Relaxed structures from a DFT study of these cases:
- the reaction O-H* + SiMe2(NMe2)2 → O-SiMe2(NMe2)* + HNMe2 (SiMe2(NMe2)2 = bis(dimethylamino)dimethylsilane) on β-Si3N4(0001) with 6.0 OH and 6.0 NH per nm²
- bis(dimethylamino)dimethylsilane adsorbed on β-Si3N4(0001) with 6.0 OH and 6.0 NH per nm²

They can include metastable forms and reference structures, such as a clean host or a free molecule. Learned potentials proposed many of the starting structures, and made any amorphous part.

A slab (C6H54N62O9Si46), relaxed in r2SCAN+rVV10 with the first 60 atoms held:
177
Lattice="13.1581 0 0 -6.5791 11.3953 0 0 0 30" pbc="T T F"
H 10.907 0.976 6
H 6.859 1.361 6
H 1.971 1.461 6
H 4.328 4.775 6
H 0.28 5.159 6
H 8.55 5.26 6
H -2.251 8.573 6
H 6.859 8.958 6
H 1.971 9.058 6
H 4.546 1.866 6.36
H -0.657 2.727 6.36
H 9.268 3.005 6.359
H -2.033 5.664 6.36
H 5.922 6.525 6.36
H 2.69 6.803 6.359
H 4.546 9.463 6.36
H -0.657 10.323 6.36
H -3.89 10.602 6.359
N 8.772 0 7.197
Si 10.487 0.212 7.197
Si 7.731 1.378 7.197
Si 1.52 2.207 7.197
N -0.203 2.392 7.197
N 4.609 2.426 7.197
N 8.752 2.779 7.197
N 2.193 3.798 7.197
Si 3.908 4.011 7.197
Si 1.152 5.177 7.197
Si 8.099 6.006 7.197
N -1.97 6.225 7.197
N 6.376 6.19 7.197
N 2.173 6.577 7.197
N -4.386 7.597 7.197
Si -2.672 7.809 7.197
Si 7.731 8.975 7.197
Si 1.52 9.804 7.197
N -0.203 9.989 7.197
N 4.609 10.023 7.197
N -4.406 10.375 7.197
N 4.386 0 8.649
N 10.985 1.02 8.649
N 1.97 1.372 8.649
N 6.782 1.406 8.649
Si 5.059 1.591 8.649
Si -1.152 2.42 8.649
Si 9.251 3.586 8.649
N -2.193 3.798 8.649
N 4.406 4.818 8.649
N 0.203 5.205 8.649
N 8.549 5.171 8.649
Si -1.52 5.39 8.649
Si 5.427 6.218 8.649
Si 2.672 7.384 8.649
N 4.386 7.597 8.649
N -2.173 8.617 8.649
N 1.97 8.969 8.649
N 6.782 9.003 8.649
Si 5.059 9.188 8.649
Si -1.152 10.017 8.649
Si -3.908 11.183 8.649
N 8.772 0 10.124
Si 10.494 0.197 10.097
Si 7.739 1.391 10.097
Si 1.512 2.212 10.103
N -0.216 2.398 10.1
N 4.616 2.413 10.098
N 8.769 2.789 10.098
N 2.194 3.804 10.116
Si 3.914 3.998 10.097
Si 1.16 5.191 10.097
Si 8.084 6.007 10.098
N -1.967 6.208 10.098
N 6.357 6.19 10.1
N 2.184 6.593 10.101
N -4.384 7.594 10.117
Si -2.665 7.798 10.102
Si 7.738 8.981 10.097
Si 1.5 9.807 10.099
N -0.224 9.995 10.103
N 4.613 10.004 10.1
N -4.399 10.386 10.1
N 11.003 0.992 11.548
N 6.799 1.433 11.549
N 0.217 5.232 11.547
N 8.52 5.169 11.549
N 6.791 8.974 11.538
N 1.961 1.394 11.555
Si 5.074 1.586 11.561
Si -1.157 2.405 11.563
Si 9.25 3.604 11.558
N 4.415 4.792 11.551
Si -1.504 5.39 11.561
Si 5.414 6.202 11.564
Si 2.66 7.406 11.564
N -2.165 8.592 11.556
N 1.938 8.976 11.553
Si 5.08 9.175 11.559
Si -1.176 10.007 11.567
Si -3.926 11.202 11.567
N 4.38 0.005 11.651
N -2.187 3.797 11.66
N 4.379 7.592 11.665
N -4.452 10.325 12.923
Si 10.474 0.216 13.01
Si 7.738 1.363 13.011
Si 1.547 2.202 13.037
N -0.167 2.423 12.985
N 4.564 2.44 12.973
N 8.773 2.73 12.964
Si 3.884 4.017 13.012
Si 1.15 5.165 13.01
Si 8.114 6.008 13.017
N -2.021 6.243 12.963
N 6.407 6.206 12.976
N 2.172 6.542 12.975
Si -2.696 7.831 13.03
Si 7.729 8.951 13.01
Si 1.529 9.818 13.018
N -0.172 10.027 12.971
N 4.57 10.034 12.966
N 2.185 3.809 13.137
N 8.776 0.001 13.154
N 8.766 7.587 13.151
H 4.075 1.814 13.617
H 9.548 2.631 13.619
H -0.451 3.187 13.6
H -2.492 5.621 13.62
H 2.95 6.439 13.627
H 6.111 6.931 13.629
H 4.1 9.412 13.623
H -0.491 10.727 13.641
H -4.183 10.767 13.797
H 11.858 1.461 14.109
H 6.002 1.962 14.175
H 8.453 4.216 14.221
H 5.262 5.198 14.232
H -0.578 5.759 14.208
H 1.868 8.032 14.226
H 6.029 9.563 14.227
O 10.967 1.098 14.296
O 2.104 1.347 14.284
O 6.755 1.358 14.311
O 4.347 4.879 14.324
O 0.159 5.131 14.312
O 8.632 5.166 14.318
O 6.751 8.92 14.322
H -1.294 8.967 14.262
O 2.048 8.982 14.323
O -2.198 8.628 14.359
H -2.272 11.229 15.229
H 1.69 1.41 15.263
H 12.725 0.159 15.867
H 4.737 1.369 16.009
H -0.574 2.505 16.038
C 4.591 0.304 16.183
H 3.412 3.334 16.494
H -5.615 10.674 16.501
H -1.021 11.28 16.484
N 1.098 1.379 16.648
H 0.796 3.468 16.597
C 0.312 0.138 16.666
H -3.429 9.475 16.701
C 0.23 2.555 16.777
N 3.593 0.091 17.212
C 3.344 3.001 17.533
H 12.935 0.002 17.614
C -3.132 10.085 17.564
Si 2.537 1.335 17.713
H -0.244 2.616 17.766
H 4.355 2.981 17.945
H -2.181 9.682 17.934
H 2.784 3.762 18.081
H -3.877 9.957 18.349
C 1.959 1.024 19.459
H 1.428 0.077 19.574
H 1.282 1.817 19.784
H 2.808 1.012 20.146

A slab (C6H54N62O9Si46), relaxed in r2SCAN+rVV10 with the first 60 atoms held:
177
Lattice="13.1581 0 0 -6.5791 11.3953 0 0 0 30" pbc="T T F"
H 10.907 0.976 6
H 6.859 1.361 6
H 1.971 1.461 6
H 4.328 4.775 6
H 0.28 5.159 6
H 8.55 5.26 6
H -2.251 8.573 6
H 6.859 8.958 6
H 1.971 9.058 6
H 4.546 1.866 6.36
H -0.657 2.727 6.36
H 9.268 3.005 6.359
H -2.033 5.664 6.36
H 5.922 6.525 6.36
H 2.69 6.803 6.359
H 4.546 9.463 6.36
H -0.657 10.323 6.36
H -3.89 10.602 6.359
N 8.772 0 7.197
Si 10.487 0.212 7.197
Si 7.731 1.378 7.197
Si 1.52 2.207 7.197
N -0.203 2.392 7.197
N 4.609 2.426 7.197
N 8.752 2.779 7.197
N 2.193 3.798 7.197
Si 3.908 4.011 7.197
Si 1.152 5.177 7.197
Si 8.099 6.006 7.197
N -1.97 6.225 7.197
N 6.376 6.19 7.197
N 2.173 6.577 7.197
N -4.386 7.597 7.197
Si -2.672 7.809 7.197
Si 7.731 8.975 7.197
Si 1.52 9.804 7.197
N -0.203 9.989 7.197
N 4.609 10.023 7.197
N -4.406 10.375 7.197
N 4.386 0 8.649
N 10.985 1.02 8.649
N 1.97 1.372 8.649
N 6.782 1.406 8.649
Si 5.059 1.591 8.649
Si -1.152 2.42 8.649
Si 9.251 3.586 8.649
N -2.193 3.798 8.649
N 4.406 4.818 8.649
N 0.203 5.205 8.649
N 8.549 5.171 8.649
Si -1.52 5.39 8.649
Si 5.427 6.218 8.649
Si 2.672 7.384 8.649
N 4.386 7.597 8.649
N -2.173 8.617 8.649
N 1.97 8.969 8.649
N 6.782 9.003 8.649
Si 5.059 9.188 8.649
Si -1.152 10.017 8.649
Si -3.908 11.183 8.649
N 8.774 0.004 10.119
Si 10.493 0.2 10.099
Si 7.737 1.391 10.103
Si 1.504 2.209 10.099
N -0.221 2.402 10.1
N 4.614 2.406 10.103
N 8.765 2.791 10.099
N 2.192 3.799 10.124
Si 3.915 3.993 10.099
Si 1.16 5.19 10.099
Si 8.082 6.006 10.097
N -1.967 6.21 10.1
N 6.357 6.19 10.101
N 2.188 6.589 10.099
N 8.767 7.595 10.118
Si -2.671 7.799 10.1
Si 7.738 8.987 10.096
Si 1.512 9.808 10.096
N -0.216 9.992 10.099
N 4.618 10.008 10.099
N -4.399 10.389 10.097
N 8.519 5.171 11.55
N -2.188 8.601 11.547
N 1.991 8.989 11.537
N 6.798 9.025 11.549
N 11.002 0.996 11.55
N 1.935 1.375 11.552
N 6.799 1.425 11.557
Si 5.079 1.576 11.567
Si -1.166 2.412 11.561
Si 9.242 3.599 11.564
N 4.416 4.786 11.554
N 0.219 5.233 11.553
Si -1.503 5.395 11.566
Si 5.414 6.196 11.563
Si 2.673 7.408 11.557
Si 5.077 9.183 11.561
Si -1.161 9.995 11.563
Si -3.914 11.2 11.558
N -2.199 11.39 11.649
N -2.195 3.805 11.665
N 4.394 7.592 11.662
N -0.14 9.982 12.918
Si 10.475 0.223 13.017
Si 7.721 1.344 13.033
Si 1.532 2.218 13.018
N -0.171 2.435 12.969
N 4.561 2.434 12.971
N 8.759 2.724 12.967
Si 3.89 4.011 13.02
Si 1.155 5.165 13.017
Si 8.112 6.014 13.011
N 6.407 6.21 12.975
N -2.015 6.252 12.98
N 2.19 6.532 12.964
Si -2.683 7.842 13.025
Si 7.731 8.956 13.011
Si 1.538 9.814 13.007
N 4.574 10.037 12.974
N -4.4 10.333 12.972
N 8.765 7.592 13.148
N 2.189 3.799 13.16
N 2.203 11.393 13.15
H 4.115 1.809 13.642
H 9.533 2.627 13.623
H -0.473 3.156 13.623
H -2.508 5.624 13.614
H 2.963 6.44 13.622
H 6.105 6.936 13.624
H 4.084 9.418 13.621
H -3.599 10.205 13.594
H -0.658 9.96 13.789
H 1.893 0.408 14.167
H 11.86 1.414 14.215
H 8.462 4.225 14.219
H 5.272 5.198 14.222
H -0.581 5.775 14.176
H 1.858 8.025 14.212
H 6.001 9.552 14.202
O 10.949 1.089 14.319
O 2.032 1.362 14.315
H 6.038 1.987 14.266
O 4.359 4.878 14.323
O 0.162 5.158 14.316
O 8.635 5.178 14.319
O -2.21 8.775 14.253
O 6.744 8.931 14.316
O 2.044 8.974 14.316
O 6.78 1.371 14.361
H -2.48 8.584 15.266
H -1.818 11.164 15.545
H -2.818 6.304 16.249
H 8.46 7.745 16.194
H 0.204 9.039 16.294
H 3.25 0.027 16.418
C -2.262 11.231 16.542
H -1.205 6.912 16.672
N -2.746 8.353 16.711
H -4.567 9.426 16.708
C -2.266 6.981 16.911
C -4.202 8.416 16.899
H 4.755 0.711 17.027
C -0.05 9.265 17.334
Si -1.85 9.689 17.498
H 0.553 10.127 17.629
H -2.419 6.633 17.94
H -4.489 8.129 17.918
H 0.267 8.416 17.941
H 2.989 0.127 18.809
N -2.302 9.897 19.142
C -3.352 10.793 19.582
H -1.137 8.28 19.81
H -4.276 10.253 19.836
C -1.943 8.928 20.157
H -2.794 8.289 20.438
H -3.038 11.343 20.478
H -1.596 9.43 21.069

A slab (C6H54N62O9Si46), relaxed in r2SCAN+rVV10 with the first 60 atoms held:
177
Lattice="13.1581 0 0 -6.5791 11.3953 0 0 0 30" pbc="T T F"
H 10.907 0.976 6
H 6.859 1.361 6
H 1.971 1.461 6
H 4.328 4.775 6
H 0.28 5.159 6
H 8.55 5.26 6
H -2.251 8.573 6
H 6.859 8.958 6
H 1.971 9.058 6
H 4.546 1.866 6.36
H -0.657 2.727 6.36
H 9.268 3.005 6.359
H -2.033 5.664 6.36
H 5.922 6.525 6.36
H 2.69 6.803 6.359
H 4.546 9.463 6.36
H -0.657 10.323 6.36
H -3.89 10.602 6.359
N 8.772 0 7.197
Si 10.487 0.212 7.197
Si 7.731 1.378 7.197
Si 1.52 2.207 7.197
N -0.203 2.392 7.197
N 4.609 2.426 7.197
N 8.752 2.779 7.197
N 2.193 3.798 7.197
Si 3.908 4.011 7.197
Si 1.152 5.177 7.197
Si 8.099 6.006 7.197
N -1.97 6.225 7.197
N 6.376 6.19 7.197
N 2.173 6.577 7.197
N -4.386 7.597 7.197
Si -2.672 7.809 7.197
Si 7.731 8.975 7.197
Si 1.52 9.804 7.197
N -0.203 9.989 7.197
N 4.609 10.023 7.197
N -4.406 10.375 7.197
N 4.386 0 8.649
N 10.985 1.02 8.649
N 1.97 1.372 8.649
N 6.782 1.406 8.649
Si 5.059 1.591 8.649
Si -1.152 2.42 8.649
Si 9.251 3.586 8.649
N -2.193 3.798 8.649
N 4.406 4.818 8.649
N 0.203 5.205 8.649
N 8.549 5.171 8.649
Si -1.52 5.39 8.649
Si 5.427 6.218 8.649
Si 2.672 7.384 8.649
N 4.386 7.597 8.649
N -2.173 8.617 8.649
N 1.97 8.969 8.649
N 6.782 9.003 8.649
Si 5.059 9.188 8.649
Si -1.152 10.017 8.649
Si -3.908 11.183 8.649
Si 10.487 0.202 10.103
Si 7.739 1.39 10.095
Si 1.51 2.211 10.096
N -0.217 2.393 10.098
N 4.618 2.412 10.099
N 8.759 2.792 10.097
N 2.194 3.802 10.12
Si 3.914 3.999 10.099
Si 1.159 5.189 10.102
Si 8.084 6.008 10.098
N -1.965 6.204 10.102
N 6.358 6.2 10.1
N 2.189 6.588 10.099
N -4.387 7.598 10.123
Si -2.664 7.792 10.098
Si 7.739 8.989 10.099
Si 1.504 9.805 10.096
N -0.221 9.99 10.1
N 4.612 10.008 10.103
N -4.391 10.387 10.099
N 2.188 11.393 10.116
N 1.987 1.39 11.536
N 6.798 1.424 11.546
N 1.941 8.967 11.545
N 10.971 1.001 11.554
Si 5.078 1.587 11.561
Si -1.161 2.395 11.564
Si 9.244 3.602 11.56
N 4.423 4.796 11.55
N 0.221 5.225 11.554
N 8.519 5.174 11.55
Si -1.5 5.374 11.565
Si 5.415 6.211 11.563
Si 2.665 7.396 11.563
N -2.163 8.587 11.551
N 6.798 9.034 11.553
Si 5.075 9.196 11.572
Si -1.164 9.997 11.562
Si -3.906 11.206 11.556
N 10.961 3.791 11.653
N 4.386 7.605 11.67
N -2.186 11.392 11.662
N -0.131 2.392 12.914
Si 10.477 0.248 13.042
Si 7.733 1.355 13.006
Si 1.546 2.218 13.004
N 4.58 2.444 12.974
N 8.752 2.735 12.968
Si 3.901 4.023 13.018
Si 1.143 5.14 13.03
Si 8.116 6.017 13.015
N -2.015 6.235 12.97
N 6.413 6.227 12.971
N 2.181 6.52 12.966
Si -2.687 7.812 13.016
Si 7.736 8.963 13.016
Si 1.533 9.809 13.006
N -0.171 10.008 12.973
N 4.57 10.052 12.994
N -4.389 10.334 12.966
N 2.187 11.385 13.139
N 2.208 3.797 13.155
N -4.386 7.6 13.152
H 4.098 1.825 13.626
H 9.537 2.623 13.612
H -2.471 5.611 13.634
H 2.956 6.421 13.621
H 6.112 6.948 13.626
H 4.064 9.424 13.62
H -3.61 10.23 13.617
H -0.47 10.734 13.624
H -0.636 2.515 13.784
H 1.882 0.421 14.188
H 6.021 1.954 14.225
H 8.463 4.233 14.237
H 5.283 5.212 14.222
H -0.545 5.782 14.248
H 1.882 8.006 14.186
H -1.309 9 14.221
H 5.988 9.552 14.163
O 10.917 1.203 14.259
O 6.754 1.321 14.318
O 2.057 1.372 14.309
O 4.372 4.89 14.321
O 8.634 5.186 14.322
O -2.222 8.681 14.319
O 6.742 8.95 14.313
O 2.054 8.959 14.303
O 0.192 5.161 14.352
H 11.089 1.031 15.286
H 0.177 1.762 15.889
H 8.624 0.044 15.987
H 8.611 2.353 15.969
H 9.912 3.528 16.218
H 6.254 10.855 16.278
H -0.952 3.031 16.387
N 11.535 1.053 16.738
C -0.547 2.053 16.654
C 9.239 2.833 16.725
H 2.369 9.894 16.771
C 1.934 10.89 16.922
H 4.72 10.375 17.029
C 5.513 11.124 17.036
H 0.859 10.759 17.101
H 8.578 3.426 17.361
H -0.006 2.15 17.603
Si 10.136 1.554 17.734
N 9.145 0.196 18.026
H 6.012 11.092 18.013
H 11.289 3.189 19.167
H 3.056 9.877 19.172
C 10.752 2.256 19.347
C 2.524 10.837 19.259
H 1.487 10.61 19.534
H 11.432 1.581 19.871
H 9.92 2.483 20.017
H 9.551 0.003 20.078

A slab (C6H54N62O9Si46), relaxed in r2SCAN+rVV10 with the first 60 atoms held:
177
Lattice="13.1581 0 0 -6.5791 11.3953 0 0 0 30" pbc="T T F"
H 10.907 0.976 6
H 6.859 1.361 6
H 1.971 1.461 6
H 4.328 4.775 6
H 0.28 5.159 6
H 8.55 5.26 6
H -2.251 8.573 6
H 6.859 8.958 6
H 1.971 9.058 6
H 4.546 1.866 6.36
H -0.657 2.727 6.36
H 9.268 3.005 6.359
H -2.033 5.664 6.36
H 5.922 6.525 6.36
H 2.69 6.803 6.359
H 4.546 9.463 6.36
H -0.657 10.323 6.36
H -3.89 10.602 6.359
N 8.772 0 7.197
Si 10.487 0.212 7.197
Si 7.731 1.378 7.197
Si 1.52 2.207 7.197
N -0.203 2.392 7.197
N 4.609 2.426 7.197
N 8.752 2.779 7.197
N 2.193 3.798 7.197
Si 3.908 4.011 7.197
Si 1.152 5.177 7.197
Si 8.099 6.006 7.197
N -1.97 6.225 7.197
N 6.376 6.19 7.197
N 2.173 6.577 7.197
N -4.386 7.597 7.197
Si -2.672 7.809 7.197
Si 7.731 8.975 7.197
Si 1.52 9.804 7.197
N -0.203 9.989 7.197
N 4.609 10.023 7.197
N -4.406 10.375 7.197
N 4.386 0 8.649
N 10.985 1.02 8.649
N 1.97 1.372 8.649
N 6.782 1.406 8.649
Si 5.059 1.591 8.649
Si -1.152 2.42 8.649
Si 9.251 3.586 8.649
N -2.193 3.798 8.649
N 4.406 4.818 8.649
N 0.203 5.205 8.649
N 8.549 5.171 8.649
Si -1.52 5.39 8.649
Si 5.427 6.218 8.649
Si 2.672 7.384 8.649
N 4.386 7.597 8.649
N -2.173 8.617 8.649
N 1.97 8.969 8.649
N 6.782 9.003 8.649
Si 5.059 9.188 8.649
Si -1.152 10.017 8.649
Si -3.908 11.183 8.649
N 8.774 0.004 10.118
Si 10.493 0.201 10.099
Si 7.738 1.391 10.102
Si 1.504 2.21 10.097
N -0.221 2.401 10.1
N 4.614 2.406 10.102
N 8.766 2.792 10.099
N 2.193 3.799 10.123
Si 3.915 3.993 10.098
Si 1.16 5.19 10.097
Si 8.083 6.006 10.098
N -1.967 6.21 10.102
N 6.358 6.191 10.101
N 2.187 6.589 10.1
N 8.767 7.595 10.119
Si -2.67 7.799 10.103
Si 7.738 8.986 10.095
Si 1.511 9.808 10.097
N -0.217 9.989 10.1
N 4.616 10.008 10.099
N -4.399 10.387 10.095
N 1.94 1.374 11.548
N 0.219 5.23 11.548
N 1.989 8.99 11.539
N 6.795 9.023 11.545
N 11.002 0.996 11.551
N 6.8 1.425 11.555
Si 5.08 1.575 11.565
Si -1.164 2.411 11.563
Si 9.245 3.599 11.565
N 4.417 4.788 11.552
N 8.522 5.171 11.55
Si -1.503 5.396 11.569
Si 5.415 6.197 11.563
Si 2.669 7.408 11.559
N -2.188 8.599 11.555
Si 5.074 9.182 11.56
Si -1.16 9.992 11.566
Si -3.912 11.2 11.554
N -2.193 3.805 11.668
N 4.391 7.591 11.664
N -2.197 11.388 11.651
N -0.138 9.974 12.921
Si 10.475 0.224 13.019
Si 7.722 1.345 13.032
Si 1.537 2.216 13.014
N -0.166 2.426 12.97
N 4.564 2.435 12.969
N 8.761 2.723 12.965
Si 3.893 4.012 13.017
Si 1.156 5.159 13.01
Si 8.114 6.012 13.013
N 6.409 6.21 12.973
N -2.01 6.255 12.985
N 2.18 6.536 12.967
Si -2.683 7.843 13.041
Si 7.729 8.953 13.004
Si 1.539 9.813 13.011
N 4.575 10.038 12.975
N -4.404 10.332 12.965
N 2.194 3.797 13.151
N 8.765 7.592 13.151
N 2.203 11.392 13.154
H 4.111 1.81 13.635
H 9.533 2.629 13.625
H -0.465 3.151 13.623
H -2.497 5.628 13.626
H 2.953 6.441 13.624
H 6.106 6.934 13.625
H 4.084 9.419 13.621
H -3.601 10.207 13.583
H -0.647 10.037 13.796
H 1.898 0.412 14.175
H 11.861 1.414 14.216
H 6.034 1.998 14.243
H 8.46 4.224 14.222
H 5.272 5.198 14.225
H -0.576 5.749 14.186
H 1.857 8.027 14.222
H 5.996 9.548 14.192
O 10.95 1.089 14.32
O 2.05 1.365 14.312
O 4.358 4.88 14.321
O 0.162 5.123 14.304
O 8.635 5.176 14.32
O -2.215 8.77 14.278
O 6.741 8.93 14.31
O 2.048 8.975 14.322
O 6.772 1.377 14.353
H -2.63 8.76 15.249
H -4.762 10.048 15.84
H -0.355 7.454 15.929
H 0.036 9.679 16.05
H 8.35 7.719 16.196
H -3.35 11.024 16.299
H -1.011 11.064 16.34
H -1.235 6.006 16.451
C -3.973 10.175 16.586
N -3.168 8.949 16.67
C -0.531 6.789 16.776
C -0.529 10.209 16.819
H -3.44 6.875 16.934
H 0.414 6.288 17.015
C -4.028 7.792 16.957
H -4.461 10.413 17.539
H 0.203 10.609 17.526
Si -1.713 9.087 17.706
N -1.041 7.527 17.915
H -4.515 7.873 17.938
H -2.052 5.895 18.822
C -1.303 6.669 19.051
H -2.507 10.832 19.249
H -0.387 6.153 19.36
C -2.217 9.785 19.36
H -3.062 9.256 19.807
H -1.665 7.247 19.901
H -1.386 9.751 20.067

A slab (C6H54N62O9Si46), relaxed in r2SCAN+rVV10 with the first 60 atoms held:
177
Lattice="13.1581 0 0 -6.5791 11.3953 0 0 0 30" pbc="T T F"
H 10.907 0.976 6
H 6.859 1.361 6
H 1.971 1.461 6
H 4.328 4.775 6
H 0.28 5.159 6
H 8.55 5.26 6
H -2.251 8.573 6
H 6.859 8.958 6
H 1.971 9.058 6
H 4.546 1.866 6.36
H -0.657 2.727 6.36
H 9.268 3.005 6.359
H -2.033 5.664 6.36
H 5.922 6.525 6.36
H 2.69 6.803 6.359
H 4.546 9.463 6.36
H -0.657 10.323 6.36
H -3.89 10.602 6.359
N 8.772 0 7.197
Si 10.487 0.212 7.197
Si 7.731 1.378 7.197
Si 1.52 2.207 7.197
N -0.203 2.392 7.197
N 4.609 2.426 7.197
N 8.752 2.779 7.197
N 2.193 3.798 7.197
Si 3.908 4.011 7.197
Si 1.152 5.177 7.197
Si 8.099 6.006 7.197
N -1.97 6.225 7.197
N 6.376 6.19 7.197
N 2.173 6.577 7.197
N -4.386 7.597 7.197
Si -2.672 7.809 7.197
Si 7.731 8.975 7.197
Si 1.52 9.804 7.197
N -0.203 9.989 7.197
N 4.609 10.023 7.197
N -4.406 10.375 7.197
N 4.386 0 8.649
N 10.985 1.02 8.649
N 1.97 1.372 8.649
N 6.782 1.406 8.649
Si 5.059 1.591 8.649
Si -1.152 2.42 8.649
Si 9.251 3.586 8.649
N -2.193 3.798 8.649
N 4.406 4.818 8.649
N 0.203 5.205 8.649
N 8.549 5.171 8.649
Si -1.52 5.39 8.649
Si 5.427 6.218 8.649
Si 2.672 7.384 8.649
N 4.386 7.597 8.649
N -2.173 8.617 8.649
N 1.97 8.969 8.649
N 6.782 9.003 8.649
Si 5.059 9.188 8.649
Si -1.152 10.017 8.649
Si -3.908 11.183 8.649
Si 10.494 0.199 10.095
Si 7.739 1.385 10.103
Si 1.505 2.208 10.102
N -0.221 2.4 10.099
N 4.616 2.414 10.098
N 8.764 2.789 10.103
N 2.189 3.798 10.12
Si 3.909 4 10.096
Si 1.158 5.189 10.099
Si 8.083 6.006 10.099
N -1.97 6.205 10.1
N 6.358 6.197 10.099
N 2.182 6.591 10.099
N -4.387 7.596 10.123
Si -2.666 7.796 10.098
Si 7.742 8.99 10.099
Si 1.506 9.806 10.095
N -0.219 9.988 10.097
N 4.617 10.007 10.1
N -4.391 10.39 10.102
N 2.197 11.393 10.116
N 11.001 0.997 11.544
N 4.381 4.825 11.536
N 1.947 8.973 11.546
N 1.944 1.378 11.555
N 6.806 1.404 11.553
Si 5.085 1.595 11.564
Si -1.159 2.409 11.563
Si 9.235 3.596 11.572
N 0.214 5.232 11.551
N 8.514 5.169 11.554
Si -1.508 5.383 11.563
Si 5.406 6.208 11.556
Si 2.666 7.403 11.561
N -2.162 8.59 11.551
N 6.802 9.028 11.552
Si 5.082 9.188 11.561
Si -1.163 10.003 11.561
Si -3.904 11.209 11.566
N 4.394 0.001 11.654
N 10.958 3.795 11.671
N 4.385 7.605 11.662
N 4.574 2.49 12.914
Si 10.476 0.222 13.005
Si 7.704 1.351 13.041
Si 1.557 2.22 13.03
N -0.157 2.429 12.965
N 8.746 2.73 12.994
Si 3.886 4.029 13.004
Si 1.145 5.166 13.019
Si 8.106 6.017 13.016
N -2.022 6.239 12.971
N 6.402 6.225 12.967
N 2.173 6.543 12.974
Si -2.692 7.82 13.016
Si 7.735 8.962 13.018
Si 1.54 9.819 13.005
N -0.165 10.01 12.968
N 4.577 10.042 12.972
N -4.393 10.333 12.971
N 8.784 0 13.137
N 2.187 3.813 13.155
N 8.768 7.596 13.155
H 9.543 2.606 13.62
H -0.46 3.15 13.62
H -2.495 5.618 13.626
H 2.951 6.436 13.625
H 6.102 6.953 13.616
H 4.095 9.42 13.622
H -3.624 10.249 13.635
H -0.458 10.749 13.611
H 4.711 1.988 13.783
H 1.847 0.435 14.247
H 11.864 1.428 14.181
H 8.47 4.208 14.162
H 5.275 5.217 14.186
H -0.577 5.77 14.22
H 1.876 8.037 14.226
H -1.317 9.013 14.232
H 6.015 9.564 14.219
O 10.953 1.1 14.3
O 6.658 1.251 14.257
O 4.364 4.893 14.311
O 0.158 5.142 14.321
O 8.615 5.162 14.313
O -2.228 8.684 14.322
O 6.749 8.934 14.322
O 2.059 8.988 14.318
O 2.016 1.385 14.352
H 6.723 1.486 15.287
H 4.95 3.04 15.884
H 0.273 10.081 15.967
H 2.291 11.145 16.024
H 7.18 3.791 16.26
H -1.399 10.576 16.271
H 4.443 1.419 16.382
C 5.073 2.269 16.649
H 9.984 0.929 16.718
N 6.485 1.86 16.731
C -0.438 10.366 16.746
C 9.391 0.033 16.939
H 8.386 2.726 17.005
C 7.336 3.02 17.019
H 3.514 10.62 17.184
H -0.577 9.494 17.391
H 4.712 2.682 17.598
Si 6.782 0.408 17.736
N 8.458 0.258 18.03
H 7.113 3.467 17.997
H 9.658 1.654 19.083
H 4.79 0.552 19.171
C 9.121 0.706 19.237
C 5.867 0.597 19.349
H 3.28 11.36 19.567
H 6.076 1.546 19.848
H 8.406 0.849 20.046
H -0.461 11.185 20.04
